Relaxed structures from a DFT study of these cases:
- a 2-atom Ru cluster on TiN(111), with a full layer of O in the places of the next N, and H on one O in three
- a single Ru adatom on TiN(111), with a full layer of O in the places of the next N, and H on one O in three
- a 3-atom Ru cluster on TiN(111), with a full layer of O in the places of the next N, and H on one O in three
- a 4-atom Ru cluster on TiN(111), with a full layer of O in the places of the next N, and H on one O in three
- a 5-atom Ru cluster on TiN(111), with a full layer of O in the places of the next N, and H on one O in three
- a 6-atom Ru cluster on TiN(111), with a full layer of O in the places of the next N, and H on one O in three

They can include metastable forms and reference structures, such as a clean host or a free molecule. Learned potentials proposed many of the starting structures, and made any amorphous part.

A slab (H4N36O24Ru6Ti48, net moment 2.8 μB), relaxed in RPBE with the first 48 atoms held:
118
Lattice="10.3475 0 0 -5.1737 8.9612 0 0 0 28.8" pbc="T T F"
O 4.307 1.491 2
O 9.481 1.491 2
O 1.72 2.984 2
O 6.894 2.984 2
O -0.866 4.478 2
O 4.307 4.478 2
O 1.72 5.971 2
O 6.894 5.971 2
O -0.866 7.465 2
O 4.307 7.465 2
O -3.454 8.958 2
O 1.72 8.958 2
Ti 0.858 1.491 2.95
Ti 6.032 1.491 2.95
Ti 3.445 2.984 2.95
Ti 8.619 2.984 2.95
Ti 0.858 4.478 2.95
Ti 6.032 4.478 2.95
Ti -1.729 5.971 2.95
Ti 3.445 5.971 2.95
Ti 0.858 7.465 2.95
Ti 6.031 7.465 2.95
Ti -1.729 8.958 2.95
Ti 3.445 8.958 2.95
N 2.583 1.491 4.17
N 7.756 1.491 4.17
N -0.004 2.984 4.17
N 5.17 2.984 4.17
N 2.583 4.478 4.17
N 7.756 4.478 4.17
N -0.004 5.971 4.17
N 5.17 5.971 4.17
N -2.591 7.465 4.17
N 2.583 7.465 4.17
N -0.004 8.958 4.17
N 5.17 8.958 4.17
Ti 4.307 1.491 5.389
Ti 9.481 1.491 5.389
Ti 1.72 2.984 5.389
Ti 6.894 2.984 5.389
Ti -0.866 4.478 5.389
Ti 4.307 4.478 5.389
Ti 1.72 5.971 5.389
Ti 6.894 5.971 5.389
Ti -0.866 7.465 5.389
Ti 4.307 7.465 5.389
Ti -3.454 8.958 5.389
Ti 1.72 8.958 5.389
N 0.857 1.492 6.648
N 6.034 1.493 6.648
N 3.448 2.982 6.646
N 8.62 2.984 6.648
N 0.855 4.473 6.646
N 6.029 4.478 6.647
N -1.732 5.973 6.646
N 3.442 5.975 6.647
N 0.863 7.464 6.647
N 6.033 7.468 6.648
N -1.727 8.956 6.647
N 3.444 8.957 6.649
Ti 10.34 0.002 7.901
Ti 2.58 1.486 7.894
Ti 7.762 1.49 7.901
Ti -0.008 2.978 7.913
Ti 5.173 2.983 7.904
Ti 2.582 4.479 7.889
Ti 7.754 4.473 7.894
Ti -0.003 5.971 7.889
Ti 5.168 5.976 7.894
Ti -2.594 7.468 7.904
Ti 2.584 7.468 7.912
Ti 0.001 8.959 7.894
N -0.862 1.499 9.149
N 4.311 1.501 9.138
N 1.71 2.986 9.139
N 6.88 2.988 9.143
N -0.86 4.469 9.139
N 4.311 4.47 9.143
N -3.447 5.979 9.138
N 1.725 5.979 9.143
N -0.876 7.464 9.143
N 4.299 7.462 9.143
N -3.443 8.948 9.143
N 1.722 8.95 9.143
Ti 8.64 0.035 10.306
Ti 3.492 0.065 10.347
Ti 0.907 1.44 10.324
Ti 6.049 1.435 10.326
Ti 3.362 2.983 10.343
Ti 8.55 3.001 10.324
Ti 6.067 4.553 10.347
Ti -1.689 5.898 10.343
Ti 3.481 5.906 10.349
Ti 0.783 7.463 10.349
Ti 5.975 7.452 10.326
Ti 0.897 4.546 10.352
O 2.59 1.488 11.396
O 2.584 4.475 11.395
O 7.75 4.483 11.395
O -0.007 5.971 11.395
O 5.166 5.971 11.404
O -0.003 8.955 11.404
O 7.729 1.52 11.503
O -0.002 2.988 11.508
O 5.157 2.992 11.521
O -2.578 7.458 11.521
O 2.575 7.452 11.5
O -5.139 8.949 11.504
H -0.032 2.936 12.485
H 5.106 3.011 12.488
H -2.536 7.423 12.488
H 2.628 7.543 12.486
Ru 10.015 0.049 13.552
Ru 7.965 1.231 13.551
Ru 3.946 7.468 14.992
Ru 1.903 8.649 14.994
Ru -0.713 1.759 15.166
Ru 8.749 0.22 16.611

A slab (H4N36O24Ru6Ti48, net moment 2.3 μB), relaxed in PBEsol with the first 48 atoms held:
118
Lattice="10.3475 0 0 -5.1737 8.9612 0 0 0 28.8" pbc="T T F"
O 4.307 1.491 2
O 9.481 1.491 2
O 1.72 2.984 2
O 6.894 2.984 2
O -0.866 4.478 2
O 4.307 4.478 2
O 1.72 5.971 2
O 6.894 5.971 2
O -0.866 7.465 2
O 4.307 7.465 2
O -3.454 8.958 2
O 1.72 8.958 2
Ti 0.858 1.491 2.95
Ti 6.032 1.491 2.95
Ti 3.445 2.984 2.95
Ti 8.619 2.984 2.95
Ti 0.858 4.478 2.95
Ti 6.032 4.478 2.95
Ti -1.729 5.971 2.95
Ti 3.445 5.971 2.95
Ti 0.858 7.465 2.95
Ti 6.031 7.465 2.95
Ti -1.729 8.958 2.95
Ti 3.445 8.958 2.95
N 2.583 1.491 4.17
N 7.756 1.491 4.17
N -0.004 2.984 4.17
N 5.17 2.984 4.17
N 2.583 4.478 4.17
N 7.756 4.478 4.17
N -0.004 5.971 4.17
N 5.17 5.971 4.17
N -2.591 7.465 4.17
N 2.583 7.465 4.17
N -0.004 8.958 4.17
N 5.17 8.958 4.17
Ti 4.307 1.491 5.389
Ti 9.481 1.491 5.389
Ti 1.72 2.984 5.389
Ti 6.894 2.984 5.389
Ti -0.866 4.478 5.389
Ti 4.307 4.478 5.389
Ti 1.72 5.971 5.389
Ti 6.894 5.971 5.389
Ti -0.866 7.465 5.389
Ti 4.307 7.465 5.389
Ti -3.454 8.958 5.389
Ti 1.72 8.958 5.389
N 0.856 1.492 6.603
N 6.034 1.494 6.602
N 3.449 2.983 6.6
N 8.621 2.983 6.603
N 0.855 4.473 6.601
N 6.028 4.478 6.602
N -1.731 5.974 6.6
N 3.441 5.975 6.602
N 0.863 7.463 6.602
N 6.033 7.468 6.602
N -1.727 8.955 6.602
N 3.444 8.956 6.606
Ti 10.339 0.001 7.825
Ti 2.583 1.488 7.817
Ti 7.762 1.489 7.824
Ti -0.008 2.978 7.84
Ti 5.172 2.984 7.833
Ti 2.581 4.474 7.814
Ti 7.754 4.477 7.817
Ti -0.006 5.969 7.814
Ti 5.166 5.977 7.815
Ti -2.592 7.467 7.833
Ti 2.585 7.469 7.841
Ti 0.002 8.958 7.815
N -0.864 1.495 9.044
N 4.308 1.502 9.028
N 1.711 2.988 9.032
N 6.879 2.99 9.031
N -0.858 4.471 9.032
N 4.311 4.468 9.035
N -3.444 5.977 9.028
N 1.723 5.976 9.036
N -0.876 7.463 9.035
N 4.298 7.465 9.037
N -3.441 8.949 9.031
N 1.725 8.95 9.037
Ti 8.637 0.029 10.188
Ti 3.492 0.065 10.209
Ti 0.916 1.448 10.181
Ti 6.034 1.434 10.181
Ti 3.36 2.985 10.21
Ti 8.553 3.013 10.181
Ti 0.896 4.544 10.223
Ti 6.067 4.552 10.209
Ti -1.686 5.898 10.21
Ti 3.481 5.907 10.214
Ti 5.982 7.439 10.181
Ti 0.784 7.463 10.214
O 2.592 1.488 11.23
O 2.585 4.475 11.232
O 7.75 4.485 11.23
O -0.008 5.972 11.232
O 5.162 5.973 11.247
O 0.001 8.953 11.247
O 7.712 1.554 11.306
O -0.01 2.975 11.338
O 5.16 2.99 11.337
O 2.564 7.432 11.308
O -2.581 7.46 11.337
O -5.101 8.951 11.306
H -0.061 2.886 12.317
H 5.141 2.987 12.31
H -2.574 7.441 12.31
H 2.605 7.503 12.334
Ru 7.912 1.122 13.248
Ru 4.773 8.909 13.247
Ru 3.8 7.225 14.382
Ru 1.766 8.4 14.382
Ru 9.437 1.415 14.996
Ru 3.291 8.692 16.133
